Relaxed structures from a DFT study of the etch step (*O)SiF3 + SF4(g) → *OSF3 + SiF4(g) (SF4 breaking the last Si-O back bond; once the site has reacted with 2 HF) on amorphous SiO2 with 4.1 OH per nm²

They can include metastable forms, forms that only their symmetry keeps from distorting, and reference structures, such as a clean host or a free molecule. Many lattices were held, and may come from another functional. Learned potentials proposed many of the starting structures, and made any amorphous part.

A slab (7 F, 13 H, 59 O, 1 S and 29 Si atoms), relaxed in r2SCAN+rVV10 with the first 34 atoms held:
109
Lattice="12.0481 0 0 -0.1842 12.0409 0 0 0 27.5" pbc="T T F"
H 6.495 8.504 6
H 1.397 2.37 6.221
H 5.891 4.253 6.189
H 11.44 11.547 6.235
O 0.269 11.591 6.618
O 0.771 2.226 6.933
O 8.161 3.645 7.092
H 10.633 4.226 7.212
Si 6.606 3.958 7.436
Si 6.571 8.685 7.449
Si 0.771 0.764 7.654
O 7.192 10.182 7.743
H 2.94 4.14 7.884
Si 9.444 3.98 8.027
O 5.941 2.668 8.148
O 7.549 7.546 8.092
O 5.076 8.57 8.086
O 2.237 0.405 8.21
O 6.488 5.182 8.481
O 9.145 0.083 8.704
O 11.695 0.874 8.784
O 9.067 5.368 8.81
O 3.884 10.753 8.875
O 9.703 2.679 8.951
Si 7.654 6.183 8.968
Si 7.948 10.878 9
Si 3.326 0.06 9.347
Si 10.2 1.178 9.301
Si 4.285 9.267 9.312
O 8.806 9.659 9.647
O 2.968 8.441 9.835
O 6.863 11.426 10.101
O 5.329 9.28 10.562
O 2.308 11.819 10.685
Si 2.948 4.275 9.348
O 2.967 5.872 9.5
Si 5.342 2.52 9.645
O 4.479 1.152 9.657
O 4.317 3.71 9.999
O 1.717 3.583 10.178
O 7.325 6.466 10.525
Si 2.857 7.026 10.597
O 6.577 2.67 10.677
O 10.266 1.056 10.907
Si 9.257 9.517 11.203
O 1.444 6.799 11.358
O 10.799 9.883 11.431
O 4.158 7.045 11.582
Si 1.275 3.263 11.717
Si 7.146 11.529 11.714
O 11.708 3.106 11.765
O 8.993 8.028 11.755
O 9.028 3.165 11.896
Si 7.672 7.122 11.948
Si 4.977 8.422 11.922
Si 10.369 2.231 12.023
Si 7.518 2.537 11.987
Si 2.034 0.275 12.144
O 7.782 0.961 12.137
O 8.365 10.54 12.065
O 2.009 1.904 12.247
O 0.338 11.785 12.262
O 6.418 7.999 12.527
O 1.687 4.532 12.669
Si 11.628 10.433 12.698
O 5.953 11.172 12.749
Si 1.21 6.087 12.802
O 4.013 9.249 12.91
O 7.993 6.009 13.071
O 0.593 9.244 13.1
O 6.732 3.083 13.292
O 2.767 11.608 13.272
O 11.731 6.139 13.367
O 10.43 1.557 13.488
O 2.032 7.061 13.832
H 7.229 3.629 13.931
O 10.694 10.94 13.94
Si 3.431 10.312 13.996
Si 1.285 8.438 14.334
H 6.563 1.433 14.404
Si 6.11 11.233 14.403
Si 10.911 0.413 14.526
Si 8.278 6.166 14.658
H 7.104 9.236 14.832
O 6.75 0.639 14.928
Si 11.322 6.55 14.913
O 9.727 6.791 14.944
O 2.373 9.478 14.925
O 4.631 10.813 14.938
O 0.382 0.683 15.04
O 7.221 10.188 14.955
O 8.118 4.617 15.161
H 0.638 1.568 15.309
H 6.298 6.957 15.331
O 0.085 7.919 15.301
O 7.23 7.195 15.369
O 9.878 0.503 15.791
O 11.783 5.422 15.969
H 8.069 4.374 16.09
H 11.283 4.606 16.073
F 10.616 2.846 16.557
Si 9.647 1.62 16.9
F 8.223 2.277 16.935
F 9.182 8.512 17.417
S 8.543 10.055 17.432
F 7.783 11.569 17.64
F 7.159 9.415 17.748
F 10.057 1.157 18.334
F 9.093 10.215 18.887

A slab (7 F, 13 H, 59 O, 1 S and 29 Si atoms), relaxed in r2SCAN+rVV10 with the first 34 atoms held:
109
Lattice="12.0481 0 0 -0.1842 12.0409 0 0 0 27.5" pbc="T T F"
H 6.495 8.504 6
H 1.397 2.37 6.221
H 5.891 4.253 6.189
H 11.44 11.547 6.235
O 0.269 11.591 6.618
O 0.771 2.226 6.933
O 8.161 3.645 7.092
H 10.633 4.226 7.212
Si 6.606 3.958 7.436
Si 6.571 8.685 7.449
Si 0.771 0.764 7.654
O 7.192 10.182 7.743
H 2.94 4.14 7.884
Si 9.444 3.98 8.027
O 5.941 2.668 8.148
O 7.549 7.546 8.092
O 5.076 8.57 8.086
O 2.237 0.405 8.21
O 6.488 5.182 8.481
O 9.145 0.083 8.704
O 11.695 0.874 8.784
O 9.067 5.368 8.81
O 3.884 10.753 8.875
O 9.703 2.679 8.951
Si 7.654 6.183 8.968
Si 7.948 10.878 9
Si 3.326 0.06 9.347
Si 10.2 1.178 9.301
Si 4.285 9.267 9.312
O 8.806 9.659 9.647
O 2.968 8.441 9.835
O 6.863 11.426 10.101
O 5.329 9.28 10.562
O 2.308 11.819 10.685
Si 2.95 4.275 9.345
O 2.973 5.873 9.495
Si 5.342 2.519 9.646
O 4.48 1.15 9.655
O 4.317 3.71 9.998
O 1.714 3.583 10.162
O 7.32 6.469 10.523
Si 2.856 7.024 10.592
O 6.571 2.66 10.684
O 10.262 1.061 10.905
Si 9.247 9.514 11.208
O 1.439 6.801 11.346
O 10.774 9.909 11.467
O 4.156 7.043 11.581
O 11.707 3.117 11.74
Si 1.274 3.262 11.702
O 8.997 8.021 11.75
Si 7.14 11.524 11.713
O 9.015 3.168 11.882
Si 7.672 7.12 11.948
Si 4.976 8.418 11.922
Si 10.365 2.247 12.012
Si 7.513 2.527 11.995
Si 2.027 0.28 12.14
O 7.784 0.948 12.14
O 8.333 10.512 12.081
O 2.014 1.906 12.224
O 0.333 11.789 12.25
O 6.42 8.003 12.525
O 1.701 4.531 12.646
Si 11.614 10.458 12.727
Si 1.207 6.077 12.786
O 5.941 11.17 12.754
O 4.018 9.243 12.921
O 7.993 6.01 13.066
O 0.551 9.244 13.129
O 6.729 3.028 13.315
O 2.752 11.593 13.264
O 11.728 6.111 13.35
O 10.42 1.583 13.474
O 2.019 7.057 13.819
H 7.195 3.619 13.947
Si 3.4 10.298 13.992
O 10.736 11.012 13.99
Si 1.256 8.416 14.34
Si 6.069 11.221 14.396
Si 11.006 0.518 14.537
H 6.666 1.399 14.464
Si 8.273 6.101 14.659
O 0.511 0.817 14.909
Si 11.341 6.462 14.916
H 7.016 9.165 14.858
O 2.351 9.458 14.925
O 4.595 10.823 14.94
O 6.797 0.576 14.966
O 9.738 6.673 14.984
O 7.139 10.122 14.985
O 7.99 4.58 15.125
O 0.066 7.862 15.306
O 7.252 7.18 15.363
H 0.676 1.583 15.468
H 6.346 6.87 15.462
O 10.068 0.57 15.855
H 8.267 4.113 15.931
O 11.842 5.335 15.942
H 11.372 4.495 16.067
F 10.622 2.866 16.273
F 9.241 9.117 16.259
S 8.775 10.51 16.777
F 8.391 2.705 16.932
Si 9.649 1.685 17.004
F 8.564 0.503 17.651
F 7.701 9.975 17.751
F 9.918 10.574 17.822
F 10.495 1.7 18.348

A slab (7 F, 13 H, 59 O, 1 S and 29 Si atoms), relaxed in r2SCAN+rVV10 with the first 34 atoms held:
109
Lattice="12.0481 0 0 -0.1842 12.0409 0 0 0 27.5" pbc="T T F"
H 6.495 8.504 6
H 1.397 2.37 6.221
H 5.891 4.253 6.189
H 11.44 11.547 6.235
O 0.269 11.591 6.618
O 0.771 2.226 6.933
O 8.161 3.645 7.092
H 10.633 4.226 7.212
Si 6.606 3.958 7.436
Si 6.571 8.685 7.449
Si 0.771 0.764 7.654
O 7.192 10.182 7.743
H 2.94 4.14 7.884
Si 9.444 3.98 8.027
O 5.941 2.668 8.148
O 7.549 7.546 8.092
O 5.076 8.57 8.086
O 2.237 0.405 8.21
O 6.488 5.182 8.481
O 9.145 0.083 8.704
O 11.695 0.874 8.784
O 9.067 5.368 8.81
O 3.884 10.753 8.875
O 9.703 2.679 8.951
Si 7.654 6.183 8.968
Si 7.948 10.878 9
Si 3.326 0.06 9.347
Si 10.2 1.178 9.301
Si 4.285 9.267 9.312
O 8.806 9.659 9.647
O 2.968 8.441 9.835
O 6.863 11.426 10.101
O 5.329 9.28 10.562
O 2.308 11.819 10.685
Si 2.955 4.269 9.347
O 2.95 5.868 9.487
O 4.48 1.154 9.658
Si 5.352 2.52 9.652
O 4.33 3.717 9.998
O 1.731 3.564 10.175
O 7.329 6.464 10.526
Si 2.851 7.018 10.587
O 6.588 2.656 10.69
O 10.25 1.041 10.906
Si 9.246 9.52 11.204
O 1.443 6.79 11.36
O 10.786 9.886 11.43
O 4.165 7.019 11.556
O 11.716 3.082 11.74
Si 1.282 3.242 11.711
Si 7.134 11.53 11.715
O 8.987 8.033 11.758
O 9.04 3.139 11.926
Si 7.664 7.127 11.949
Si 4.964 8.403 11.906
Si 10.383 2.207 12.029
Si 7.519 2.539 12.016
O 8.35 10.538 12.073
Si 2.044 0.264 12.151
O 7.752 0.954 12.191
O 2.022 1.89 12.248
O 0.349 11.761 12.242
O 6.408 8.009 12.512
O 1.681 4.516 12.66
Si 11.644 10.411 12.683
O 5.923 11.161 12.733
Si 1.196 6.064 12.797
O 3.964 9.21 12.874
O 7.984 6.04 13.09
O 0.603 9.209 13.056
O 6.735 3.104 13.308
O 2.784 11.582 13.269
O 11.712 6.118 13.357
O 10.489 1.514 13.48
O 2.009 7.031 13.842
H 7.18 3.682 13.959
Si 3.402 10.258 13.978
O 10.752 10.919 13.961
Si 1.259 8.412 14.316
H 6.575 1.504 14.425
Si 6.02 11.283 14.377
Si 11.06 0.415 14.52
Si 8.223 6.261 14.681
H 7.21 9.383 14.845
O 0.582 0.633 14.878
Si 11.319 6.519 14.911
O 2.337 9.452 14.919
O 4.627 10.67 14.934
O 6.383 0.713 14.951
O 9.724 6.752 14.989
O 7.251 10.354 14.952
O 7.287 7.49 15.246
O 7.807 4.836 15.308
O 0.035 7.93 15.271
H 0.796 1.399 15.419
H 6.355 7.27 15.353
F 8.461 2.21 15.616
O 10.132 0.522 15.872
O 11.85 5.44 15.973
F 11.17 2.689 16.066
H 8.265 4.452 16.079
H 11.445 4.571 16.088
S 9.118 10.652 16.533
Si 9.724 2.146 16.591
F 8.549 9.308 17.132
F 9.376 3.679 17.156
F 8.049 11.52 17.203
F 10.196 10.756 17.644
F 9.661 1.497 18.038

A slab (7 F, 13 H, 59 O, 1 S and 29 Si atoms), relaxed in r2SCAN+rVV10 with the first 34 atoms held:
109
Lattice="12.0481 0 0 -0.1842 12.0409 0 0 0 27.5" pbc="T T F"
H 6.495 8.504 6
H 1.397 2.37 6.221
H 5.891 4.253 6.189
H 11.44 11.547 6.235
O 0.269 11.591 6.618
O 0.771 2.226 6.933
O 8.161 3.645 7.092
H 10.633 4.226 7.212
Si 6.606 3.958 7.436
Si 6.571 8.685 7.449
Si 0.771 0.764 7.654
O 7.192 10.182 7.743
H 2.94 4.14 7.884
Si 9.444 3.98 8.027
O 5.941 2.668 8.148
O 7.549 7.546 8.092
O 5.076 8.57 8.086
O 2.237 0.405 8.21
O 6.488 5.182 8.481
O 9.145 0.083 8.704
O 11.695 0.874 8.784
O 9.067 5.368 8.81
O 3.884 10.753 8.875
O 9.703 2.679 8.951
Si 7.654 6.183 8.968
Si 7.948 10.878 9
Si 3.326 0.06 9.347
Si 10.2 1.178 9.301
Si 4.285 9.267 9.312
O 8.806 9.659 9.647
O 2.968 8.441 9.835
O 6.863 11.426 10.101
O 5.329 9.28 10.562
O 2.308 11.819 10.685
Si 2.937 4.264 9.35
O 2.979 5.863 9.488
Si 5.344 2.519 9.648
O 4.487 1.146 9.658
O 4.304 3.695 10.004
O 1.696 3.577 10.179
O 7.361 6.459 10.542
Si 2.872 7.018 10.584
O 6.586 2.683 10.676
O 10.259 1.046 10.908
Si 9.261 9.529 11.2
O 1.458 6.779 11.337
O 10.816 9.879 11.37
O 4.171 7.038 11.57
Si 1.28 3.241 11.727
Si 7.14 11.539 11.708
O 11.72 3.042 11.844
O 9.005 8.048 11.773
O 9.043 3.151 11.93
Si 4.977 8.42 11.921
Si 7.52 2.549 11.993
Si 7.682 7.141 11.968
Si 2.039 0.273 12.142
O 7.765 0.97 12.149
Si 10.361 2.18 12.065
O 8.371 10.56 12.062
O 2.042 1.896 12.242
O 0.34 11.786 12.254
O 6.426 8.027 12.514
Si 11.671 10.393 12.631
O 1.716 4.512 12.658
O 5.909 11.208 12.708
Si 1.236 6.064 12.777
O 4.001 9.244 12.899
O 0.648 9.21 13.016
O 7.993 6.085 13.149
O 6.729 3.102 13.294
O 11.752 6.105 13.325
O 2.754 11.597 13.272
O 10.354 1.453 13.516
O 2.047 7.038 13.814
H 7.157 3.73 13.904
O 10.731 10.835 13.884
Si 3.409 10.295 13.986
Si 1.292 8.417 14.29
H 6.56 1.502 14.378
Si 6.039 11.293 14.358
Si 10.855 0.291 14.523
Si 8.265 6.27 14.738
H 7.054 9.303 14.777
O 6.634 0.695 14.911
Si 11.408 6.475 14.894
O 2.35 9.466 14.912
O 7.182 10.263 14.87
O 4.598 10.818 14.928
O 9.817 6.555 15.037
O 0.293 0.618 15.088
O 0.071 7.912 15.238
O 7.831 4.799 15.333
O 7.417 7.487 15.39
H 0.434 1.399 15.626
O 9.786 0.153 15.775
O -0.013 5.385 15.91
H 11.568 4.548 15.994
H 7.265 4.792 16.11
H 7.871 7.986 16.112
F 10.445 2.926 16.19
S 9.2 10.657 16.363
F 7.997 2.322 16.824
F 8.663 9.081 17.139
F 8.086 11.316 17.217
Si 9.396 2.735 17.357
F 10.328 10.709 17.456
F 9.269 4.121 18.071
F 9.957 1.689 18.364
